Relaxed structures from a DFT study of these cases:
- an O vacancy with added S near the interface of amorphous SiO2 on amorphous InGaZnO4
- an O vacancy near the interface of amorphous SiO2 on amorphous InGaZnO4

They can include metastable forms and reference structures, such as a clean host or a free molecule. Learned potentials proposed many of the starting structures, and made any amorphous part.

A periodic cell (Ga20In20O149SSi35Zn20, charge +1, net moment 1 μB), relaxed in HSE06:
245
Lattice="11 0 0 0 11 0 0 0 26.3236" pbc="T T T"
O 6.872 4.561 -0.001
O 4.744 10.321 0.032
Si 9.31 10.083 0.079
O 7.618 9.972 0.17
O 9.757 0.554 0.388
O 6.714 1.906 0.403
Zn 8.848 2.157 0.546
O 1.559 7.497 0.509
O 4.643 3.769 0.559
Zn 0.435 5.816 0.57
Ga 6.272 0.166 0.701
O 2.163 2.5 0.713
O 2.115 10.439 0.805
In 5.392 5.812 0.901
O 9.528 6.057 0.982
O 6.64 7.473 1.111
O 9.998 9.059 1.16
In 8.614 7.615 1.849
Ga 0.942 8.74 1.884
Zn 3.011 3.875 1.954
O 9.084 3.214 2.148
In 1.909 1.008 2.182
O 1.07 4.739 2.174
O 6.054 10.804 2.47
O 4.33 5.421 2.67
Zn 4.62 9.402 2.686
Ga 10.716 3.606 2.836
O 2.737 8.475 2.825
O 0.008 7.494 3.071
O 0.754 10.26 3.122
O 6.022 2.848 3.192
O 0.474 2.016 3.325
O 3.514 10.955 3.333
Zn 7.878 2.469 3.408
O 3.155 2.551 3.44
O 8.182 8.56 3.641
Zn 3.687 7.009 3.738
Ga 5.562 4.518 3.779
Zn 7.424 10.311 3.821
O 7.023 5.622 3.912
Zn 0.832 5.912 3.873
In 5.035 1.222 3.998
Ga 2.256 9.85 4.136
O 8.571 0.846 4.223
O 5.158 8.244 4.239
O 10.38 4.521 4.47
In 10.65 0.616 4.643
In 9.986 8.171 4.744
Zn 6.866 7.418 4.819
O 2.44 6.149 4.947
Ga 2.559 2.209 5.158
In 8.434 4.933 5.319
O 6.193 10.932 5.253
O 1.746 0.57 5.403
O 4.778 4.58 5.448
O 7.305 3.173 5.621
O 2.66 9.034 5.694
O 10.533 9.845 5.716
O 8.638 6.942 5.798
O 4.256 1.89 5.916
Zn 5.08 9.368 5.932
O 0.242 7.032 6.085
In 7.917 1.228 6.337
O 10.101 1.846 6.308
O 1.864 3.567 6.252
Zn 10.864 3.637 6.285
Ga 3.164 4.963 6.27
Ga 1.957 7.529 6.491
Ga 5.656 3.504 6.715
O 6.233 7.975 6.892
O 9.453 4.773 7.241
In 2.01 10.487 7.241
O 3.212 6.44 7.402
Ga 10.028 6.612 7.438
O 8.146 10.501 7.483
O 6.132 1.845 7.62
Zn 10.015 9.815 7.585
O 4.269 10.159 7.556
Ga 4.506 0.981 7.658
O 6.5 4.896 7.74
O 3.968 3.907 7.894
Ga 7.52 8.807 7.91
Zn 5.324 6.633 8.032
O 2.748 1.255 8.227
O 9.222 8.084 8.241
O 1.637 8.603 8.155
Zn 10.365 1.643 8.324
O 0.317 10.954 8.428
O 8.487 2.236 8.462
Ga 2.398 3.028 8.465
Ga 7.947 4.034 8.581
O 0.453 6.129 8.695
O 0.567 3.228 8.774
Ga 6.836 1.482 9.395
In 2.313 6.996 9.391
O 4.384 7.641 9.499
Ga 10.815 4.7 9.613
O 6.87 9.074 9.628
O 5.044 0.713 9.683
In 4.784 9.624 9.698
Zn 4.886 4.141 9.792
O 8.976 5.002 9.806
O 6.657 3.283 10.004
Zn 0.918 9.656 9.975
O 3.15 3.046 10.257
O 6.275 6.03 10.538
O 3.477 5.59 10.577
O 2.863 10.11 10.725
O 10.311 10.375 10.838
O 7.626 0.693 10.864
In 3.117 1.118 10.922
Ga 8.032 6.143 10.914
In 8.366 9.68 10.934
O 1.397 8.005 11.085
O 0.503 4.996 11.319
Ga 4.781 6.733 11.318
O 9.734 2.49 11.458
Zn 2.373 4.293 11.516
O 9.066 7.505 11.519
Ga 10.576 0.886 11.864
In 7.715 2.565 11.873
O 1.27 1.596 11.982
O 4.738 8.453 12.085
In 0.147 6.929 12.344
O 5.758 2.61 12.589
Zn 10.625 3.795 12.595
In 2.699 8.933 12.713
S 7.803 4.954 12.866
O 7.549 9.458 12.852
O 3.607 1.099 12.98
O 4.495 5.67 13.136
O 2.124 6.868 13.421
O 9.915 10.998 13.418
O 2.375 4.17 13.458
Zn 8.486 7.879 13.533
Si 5.068 1.48 13.583
Ga 5.747 9.154 13.553
O 5.921 0.112 13.665
O 10.139 5.495 13.654
O 10.374 8.336 13.725
O 1.346 10.094 13.753
Zn 7.904 0.14 13.86
Si 3.031 5.62 13.917
In 1.918 2.015 13.989
O 8.232 2.039 14.063
O 10.859 2.672 14.139
In 5.611 4.15 14.227
Si 10.818 9.836 14.16
O 6.668 7.717 14.434
O 4.08 9.203 14.519
O 4.859 2.37 14.896
Si 9.49 2.507 14.997
Si 9.74 5.426 15.251
O 3.388 5.58 15.499
O 8.645 6.601 15.521
O 9.105 3.982 15.569
O 6.327 5.295 15.669
Si 7 6.721 15.688
O 10.34 9.98 15.717
O 2.04 1.994 15.963
O 0.063 5.659 16.119
Si 4.05 9.685 16.085
O 9.77 1.508 16.225
O 5.387 10.567 16.285
O 2.741 10.522 16.477
O 7.89 10.786 16.461
Si 9.504 10.98 16.67
Si 2.44 0.992 17.129
O 4.393 3.75 17.084
Si 3.565 5.115 17.055
O 6.631 7.439 17.077
O 4.191 8.455 17.103
Si 6.5 0.181 17.256
O 6.284 1.778 17.399
Si 0.562 5.506 17.645
O 2.075 4.942 17.662
Si 5.234 7.514 17.897
O 3.752 1.421 17.993
Si 4.935 2.514 17.954
O 4.428 6.125 17.976
O 1.249 0.887 18.209
O 9.906 10.734 18.2
O 0.541 6.996 18.276
O 10.561 4.542 18.473
O 6.455 10.532 18.732
Si 10.907 0.692 19.052
O 10.074 2.061 19.265
O 5.705 8.089 19.339
O 5.321 3.069 19.427
O 2.573 8.114 19.595
Si 10.323 3.569 19.745
Si 1.131 7.386 19.717
Si 5.843 9.615 19.909
O 4.316 9.97 20.326
O 0.262 0.033 20.47
O 3.104 4.006 20.453
O 0.144 8.4 20.492
O 1.326 6.029 20.557
O 0.637 3.523 20.668
Si 4.684 3.839 20.679
O 9.09 4.094 20.671
O 5.25 5.349 20.858
Si 3.309 8.826 20.857
Si 1.753 4.579 21.093
Si 0.592 9.721 21.332
O 6.702 9.79 21.252
O 4.031 7.655 21.726
O 2.161 9.575 21.709
O 4.954 3.001 22.029
Si 4.993 6.402 22.057
Si 8.808 3.962 22.257
O 6.452 6.958 22.42
O 7.533 3.023 22.524
O 1.889 4.725 22.689
O 10.813 9.806 22.72
O 8.875 8.036 22.823
Si 6.742 10.369 22.779
O 6.066 0.832 22.889
Si 6.104 2.429 22.997
O 10.149 3.435 22.985
O 8.521 5.409 22.978
O 8.323 10.601 23.089
Si 7.837 6.873 23.198
O 4.345 5.562 23.309
Si 9.415 9.463 23.398
O 6.082 9.367 23.834
Si 2.901 5.061 23.884
O 5.779 2.899 24.516
Si 10.555 3.464 24.554
O 2.356 6.346 24.723
O 0.717 2.377 24.822
O 2.954 3.699 24.777
O 7.572 6.909 24.808
O 9.67 9.397 24.982
O 2.96 0.924 25.104
O 2.827 9.091 25.064
O 10.877 4.951 25.158
O 9.118 3.199 25.299
Si 2.229 2.372 25.415
In 8.693 5.28 25.631
In 6.188 8.449 25.611
Si 2.751 7.582 25.692
Si 3.146 10.483 25.875
Si 5.946 3.224 26.086
O 4.305 7.287 26.167

A periodic cell (Ga20In20O149SSi35Zn20), relaxed in HSE06:
245
Lattice="11 0 0 0 11 0 0 0 26.3236" pbc="T T T"
Si 9.315 10.077 0.093
O 7.625 9.967 0.175
O 9.76 0.549 0.397
O 6.722 1.898 0.407
O 1.557 7.497 0.518
Zn 8.846 2.149 0.584
O 4.656 3.761 0.567
Zn 0.438 5.806 0.591
Ga 6.278 0.159 0.714
O 2.181 2.5 0.725
O 2.156 10.458 0.81
In 5.395 5.801 0.913
O 9.529 6.049 0.987
O 6.648 7.457 1.11
O 9.995 9.048 1.172
In 8.617 7.6 1.865
Ga 0.932 8.712 1.919
Zn 2.994 3.876 1.981
In 1.913 1.004 2.196
O 9.049 3.215 2.175
O 1.05 4.727 2.185
O 6.043 10.774 2.471
O 4.314 5.407 2.668
Zn 4.614 9.38 2.732
O 2.723 8.461 2.841
Ga 10.69 3.597 2.851
O 10.976 7.476 3.082
O 0.752 10.247 3.115
O 5.987 2.825 3.179
O 0.438 1.993 3.299
O 3.122 2.531 3.443
O 3.511 10.934 3.351
Zn 7.853 2.482 3.462
O 8.162 8.544 3.643
Ga 5.541 4.495 3.785
Zn 3.662 6.988 3.755
Zn 7.408 10.293 3.842
O 7.004 5.597 3.912
Zn 0.796 5.895 3.905
In 5.034 1.196 4.015
O 8.554 0.827 4.226
Ga 2.239 9.848 4.159
O 5.141 8.207 4.268
O 10.357 4.509 4.481
In 10.635 0.609 4.644
Zn 6.841 7.388 4.845
In 9.951 8.161 4.762
O 2.417 6.125 4.937
Ga 2.556 2.197 5.174
O 6.167 10.884 5.261
O 1.736 0.553 5.392
O 4.749 4.559 5.445
In 8.405 4.925 5.35
O 7.292 3.143 5.573
O 2.636 9.007 5.705
O 10.547 9.831 5.709
O 8.592 6.939 5.801
O 4.254 1.876 5.907
Zn 5.058 9.314 5.977
O 0.194 7.008 6.08
In 7.923 1.232 6.345
O 10.098 1.843 6.301
O 1.86 3.552 6.257
Zn 10.863 3.636 6.311
Ga 3.147 4.97 6.288
Ga 1.896 7.519 6.511
Ga 5.635 3.498 6.72
O 6.228 7.951 6.96
O 9.451 4.766 7.235
In 1.996 10.477 7.248
O 3.041 6.392 7.436
O 8.175 10.5 7.45
Ga 10.009 6.601 7.472
O 6.127 1.825 7.6
Zn 10.04 9.801 7.589
O 4.245 10.15 7.565
Ga 4.494 0.971 7.658
O 6.566 4.884 7.658
O 3.977 3.88 7.896
Ga 7.523 8.841 7.906
O 2.728 1.256 8.172
O 9.212 8.095 8.236
O 1.572 8.612 8.16
Zn 10.35 1.639 8.337
Zn 5.62 6.628 8.332
O 8.475 2.223 8.448
O 0.308 10.967 8.435
Ga 2.374 3.015 8.451
Ga 7.939 4.015 8.581
O 0.543 3.24 8.743
O 0.394 6.139 8.729
Ga 6.807 1.477 9.391
In 2.282 6.978 9.388
O 4.316 7.662 9.503
Ga 10.783 4.686 9.631
O 6.852 9.121 9.612
O 5.012 0.726 9.67
In 4.76 9.63 9.718
Zn 4.81 4.07 9.816
O 8.947 4.99 9.8
O 6.613 3.296 9.945
Zn 0.908 9.66 9.992
O 3.094 3.024 10.25
O 6.264 6.173 10.329
O 3.482 5.555 10.57
O 2.857 10.126 10.748
O 7.621 0.687 10.836
O 10.303 10.382 10.845
In 8.366 9.659 10.939
In 3.132 1.126 10.997
Ga 7.968 6.062 10.973
O 1.392 8.005 11.079
O 0.48 4.983 11.315
Ga 4.767 6.735 11.295
O 9.72 2.495 11.431
Zn 2.321 4.287 11.517
O 9.014 7.462 11.528
In 7.684 2.567 11.847
Ga 10.572 0.914 11.861
O 1.273 1.599 11.98
O 4.753 8.469 12.069
O 5.676 2.49 12.417
In 0.162 6.934 12.357
Zn 10.445 3.885 12.62
In 2.709 8.942 12.723
S 7.819 4.845 12.84
O 7.561 9.467 12.855
O 3.572 1.079 13.069
O 4.53 5.713 13.096
O 9.917 0.029 13.415
O 2.182 6.896 13.396
O 2.437 4.185 13.454
Zn 8.486 7.852 13.515
Ga 5.757 9.159 13.546
Si 5.072 1.486 13.562
O 5.914 0.105 13.677
O 10.432 5.546 13.743
O 10.363 8.373 13.695
Zn 7.901 0.157 13.841
O 1.349 10.1 13.754
Si 3.076 5.643 13.9
In 1.886 2.075 13.988
O 8.211 2.046 14.092
O 10.834 2.664 14.099
In 5.745 4.199 14.081
Si 10.816 9.858 14.145
O 6.661 7.719 14.419
O 4.092 9.204 14.529
O 4.995 2.452 14.834
Si 9.486 2.528 14.995
Si 9.817 5.463 15.234
O 8.662 6.608 15.442
O 3.397 5.625 15.49
O 9.172 4.018 15.563
O 6.31 5.309 15.651
Si 7.018 6.714 15.66
O 10.35 10.004 15.709
O 2.074 2.01 15.963
Si 4.069 9.697 16.087
O 9.78 1.535 16.234
O 0.05 5.73 16.217
O 5.396 10.596 16.292
O 2.758 10.528 16.494
O 7.906 10.799 16.483
Si 9.521 0.002 16.666
Si 3.594 5.143 17.033
Si 2.465 1.007 17.127
O 4.387 3.758 17.078
O 6.679 7.444 17.061
O 4.231 8.475 17.114
Si 6.515 0.203 17.258
O 6.305 1.8 17.404
O 2.112 4.99 17.68
Si 0.591 5.533 17.701
Si 4.952 2.537 17.943
Si 5.283 7.522 17.88
O 3.778 1.432 17.995
O 4.474 6.135 17.963
O 1.277 0.913 18.218
O 9.938 10.746 18.194
O 0.554 7.013 18.357
O 10.615 4.543 18.532
O 6.469 10.556 18.739
Si 10.937 0.694 19.054
O 10.099 2.055 19.299
O 5.747 8.096 19.331
O 5.342 3.093 19.419
O 2.6 8.121 19.647
Si 10.352 3.562 19.783
Si 1.164 7.386 19.785
Si 5.876 9.618 19.905
O 4.354 9.974 20.348
O 0.298 0.021 20.468
O 3.116 3.979 20.466
O 1.37 6.023 20.61
O 0.182 8.39 20.578
O 0.653 3.511 20.724
Si 4.7 3.842 20.678
O 9.109 4.088 20.699
O 5.241 5.359 20.869
Si 3.345 8.844 20.894
Si 1.78 4.561 21.124
O 6.742 9.785 21.248
Si 0.63 9.737 21.368
O 2.202 9.606 21.745
O 4.067 7.675 21.767
O 4.983 3.001 22.025
Si 5.017 6.407 22.077
Si 8.828 3.959 22.284
O 6.49 6.943 22.416
O 7.55 3.026 22.554
O 1.928 4.706 22.717
O 8.909 8.041 22.832
O 10.84 9.844 22.75
Si 6.768 10.362 22.776
O 6.085 0.824 22.881
Si 6.119 2.421 23.003
O 10.161 3.423 23.014
O 8.553 5.411 23.003
O 8.345 10.604 23.097
Si 7.868 6.88 23.209
O 4.376 5.57 23.337
Si 9.44 9.472 23.412
O 6.112 9.351 23.825
Si 2.931 5.066 23.91
O 5.779 2.877 24.522
Si 10.573 3.458 24.582
O 2.371 6.353 24.732
O 0.743 2.378 24.834
O 2.981 3.707 24.805
O 7.593 6.92 24.815
O 9.683 9.396 24.996
O 2.986 0.932 25.101
O 2.833 9.093 25.072
O 10.893 4.95 25.171
O 9.143 3.191 25.333
Si 2.255 2.376 25.431
In 8.701 5.275 25.635
In 6.192 8.452 25.621
Si 2.755 7.588 25.709
Si 3.169 10.49 25.875
Si 5.954 3.215 26.09
O 4.307 7.29 26.187
O 6.875 4.557 26.305
O 4.774 10.319 26.318

A periodic cell (Ga20In20O150Si35Zn20), relaxed in r2SCAN:
245
Lattice="11 0 0 0 11 0 0 0 26.3236" pbc="T T T"
Si 9.34 10.037 0.124
O 4.762 10.261 0.081
O 7.645 9.931 0.167
O 6.746 1.855 0.375
O 9.789 0.506 0.472
O 1.559 7.432 0.504
Zn 8.863 2.108 0.585
O 4.656 3.696 0.573
Zn 0.455 5.742 0.612
Ga 6.309 0.123 0.734
O 2.166 2.447 0.73
O 2.115 10.379 0.806
In 5.402 5.765 0.929
O 9.546 5.976 0.996
O 6.609 7.463 1.165
O 10.007 8.982 1.191
In 8.605 7.526 1.875
Ga 0.962 8.655 1.904
Zn 3.025 3.813 1.97
In 1.932 0.938 2.207
O 9.089 3.165 2.183
O 1.101 4.66 2.191
O 6.103 10.747 2.498
O 4.306 5.341 2.674
Zn 4.658 9.319 2.654
O 2.746 8.393 2.832
Ga 10.743 3.518 2.857
O 6.053 2.772 3.148
O 0.052 7.371 3.062
O 0.779 10.172 3.146
O 3.549 10.869 3.322
O 0.5 1.934 3.372
Zn 7.9 2.338 3.425
O 3.19 2.486 3.467
Zn 3.724 6.941 3.74
O 8.207 8.462 3.694
Ga 5.566 4.433 3.756
O 7.022 5.571 3.869
Zn 0.895 5.812 3.903
Zn 7.431 10.201 3.871
In 5.069 1.151 4.013
O 8.608 0.721 4.229
O 5.189 8.178 4.205
Ga 2.298 9.769 4.163
O 10.435 4.426 4.501
In 10.683 0.484 4.671
In 10.04 8.065 4.733
Zn 6.871 7.336 4.837
O 2.502 6.08 4.983
Ga 2.599 2.129 5.187
In 8.428 4.792 5.234
O 6.204 10.842 5.3
O 1.808 0.476 5.427
O 4.801 4.491 5.434
O 7.295 3.035 5.599
O 2.804 8.942 5.716
O 10.769 9.662 5.738
O 8.712 6.808 5.809
Zn 5.036 9.291 5.926
O 4.3 1.809 5.965
O 0.321 6.87 6.11
O 10.102 1.696 6.35
O 1.88 3.466 6.322
Zn 10.866 3.48 6.297
Ga 3.205 4.874 6.294
In 7.912 1.113 6.366
Ga 2.024 7.448 6.515
Ga 5.675 3.404 6.716
O 6.23 7.89 6.826
O 9.403 4.581 7.196
Ga 10.009 6.379 7.291
O 8.326 10.275 7.299
In 2.119 10.39 7.276
O 3.225 6.332 7.488
Zn 10.142 9.661 7.559
Ga 4.575 0.911 7.738
O 6.198 1.767 7.698
O 6.538 4.88 7.653
O 4.337 10.08 7.661
O 4.011 3.822 7.884
Ga 7.462 8.765 7.866
Zn 5.335 6.528 7.967
O 1.677 8.458 8.167
O 2.812 1.191 8.325
Zn 10.368 1.503 8.35
O 9.078 7.79 8.329
Ga 2.378 2.976 8.431
O 0.396 10.84 8.398
Ga 7.973 4.026 8.539
O 8.519 2.176 8.586
O 0.54 3.132 8.788
O 0.018 6.104 8.998
In 2.381 6.944 9.492
Ga 6.861 1.54 9.58
O 4.659 7.504 9.582
O 6.949 9.272 9.563
O 5.133 0.701 9.823
Zn 4.81 4.125 9.782
In 4.843 9.56 9.846
O 6.615 3.394 9.932
O 8.886 4.94 9.931
Ga 9.395 6.745 9.875
Ga 10.7 4.28 9.98
Zn 0.98 9.759 10.051
O 3.108 3.101 10.243
O 3.607 5.574 10.658
O 10.366 10.666 10.72
In 8.473 9.853 10.839
O 2.883 10.159 10.763
In 3.18 1.177 10.908
O 7.828 0.992 11.108
O 1.455 8.088 11.095
O 6.571 5.944 11.337
O 9.905 2.966 11.37
O 0.637 5.111 11.369
O 9.333 7.705 11.378
Ga 4.884 6.728 11.503
Zn 2.472 4.306 11.609
Ga 10.518 1.214 11.723
In 7.796 3.281 11.752
O 1.283 1.705 11.945
O 4.776 8.573 12.063
O 5.744 2.705 12.412
In 0.228 7.056 12.435
O 7.149 5.228 12.503
O 7.537 9.557 12.664
In 2.731 9.088 12.751
Zn 0.082 4.062 12.939
O 3.633 1.142 12.994
Zn 7.834 0.546 13.172
O 4.398 5.861 13.231
O 9.848 0.253 13.259
Zn 8.446 7.945 13.306
Si 5.106 1.648 13.516
O 2.206 4.421 13.522
Ga 5.802 9.33 13.515
O 5.965 0.262 13.649
O 2.094 7.126 13.572
O 10.312 8.569 13.634
O 10.153 5.69 13.661
O 8.207 2.437 13.795
O 1.276 10.375 13.753
In 1.779 1.583 14.007
In 5.72 4.336 14.002
Si 2.946 5.803 14.017
Si 10.692 10.077 14.056
O 10.855 2.67 14.188
O 6.713 7.872 14.356
O 4.078 9.349 14.5
O 4.982 2.578 14.81
Si 9.389 2.686 14.905
Si 9.739 5.609 15.236
O 9.092 4.161 15.512
O 6.386 5.424 15.53
O 8.667 6.788 15.541
O 3.311 5.764 15.59
Si 7.016 6.868 15.621
O 10.266 10.226 15.611
O 2.104 2.073 15.91
O 9.442 1.659 16.144
O 0.066 5.752 16.138
Si 4.01 9.772 16.087
O 5.325 10.664 16.32
O 2.689 10.603 16.49
Si 9.386 0.117 16.626
O 7.82 10.734 16.615
O 6.561 7.547 17.012
Si 2.453 1.102 17.125
O 4.398 3.844 17.067
Si 3.539 5.191 17.089
O 4.115 8.517 17.085
Si 6.448 0.249 17.301
O 6.297 1.862 17.373
O 2.056 4.956 17.717
Si 0.551 5.547 17.66
Si 4.959 2.61 17.924
Si 5.188 7.595 17.872
O 3.773 1.51 17.983
O 4.407 6.196 18.021
O 9.957 10.854 18.106
O 1.256 1.093 18.206
O 0.547 7.03 18.316
O 10.53 4.588 18.48
O 6.326 10.678 18.813
Si 10.917 0.778 19.021
O 10.03 2.105 19.302
O 5.669 8.174 19.314
O 5.359 3.151 19.404
O 2.572 8.135 19.66
Si 10.312 3.617 19.759
Si 1.125 7.408 19.763
Si 5.797 9.674 19.951
O 0.305 0.049 20.402
O 3.122 4.051 20.416
O 4.283 10.002 20.442
O 0.118 8.421 20.519
O 0.65 3.541 20.649
O 1.314 6.056 20.619
Si 4.702 3.887 20.665
O 9.103 4.16 20.713
O 5.264 5.396 20.877
Si 3.288 8.838 20.943
Si 1.77 4.588 21.09
Si 0.565 9.761 21.328
O 6.702 9.775 21.28
O 4.027 7.665 21.801
O 2.115 9.575 21.777
O 4.958 3.026 22.008
Si 5.006 6.412 22.108
Si 8.818 3.963 22.294
O 7.536 3.021 22.526
O 6.472 6.961 22.468
O 1.929 4.662 22.688
O 10.737 9.913 22.681
Si 6.694 10.357 22.813
O 6.03 0.832 22.861
O 8.893 8.039 22.866
Si 6.094 2.429 22.985
O 10.161 3.407 23
O 8.533 5.397 23.063
O 8.26 10.59 23.191
O 4.374 5.533 23.343
Si 7.853 6.878 23.258
Si 9.403 9.485 23.437
Si 2.921 5.018 23.898
O 5.996 9.363 23.854
O 5.771 2.882 24.508
Si 10.581 3.397 24.573
O 2.347 6.314 24.697
O 0.748 2.305 24.811
O 2.97 3.66 24.799
O 7.589 6.922 24.867
O 9.742 9.406 25.005
O 3.004 0.878 25.122
O 2.848 9.044 25.068
O 10.917 4.88 25.182
O 9.141 3.119 25.313
Si 2.254 2.322 25.433
In 8.715 5.223 25.627
In 6.159 8.432 25.645
Si 2.752 7.529 25.691
Si 3.165 10.43 25.894
Si 5.959 3.177 26.086
O 4.304 7.223 26.164
O 6.885 4.519 26.313
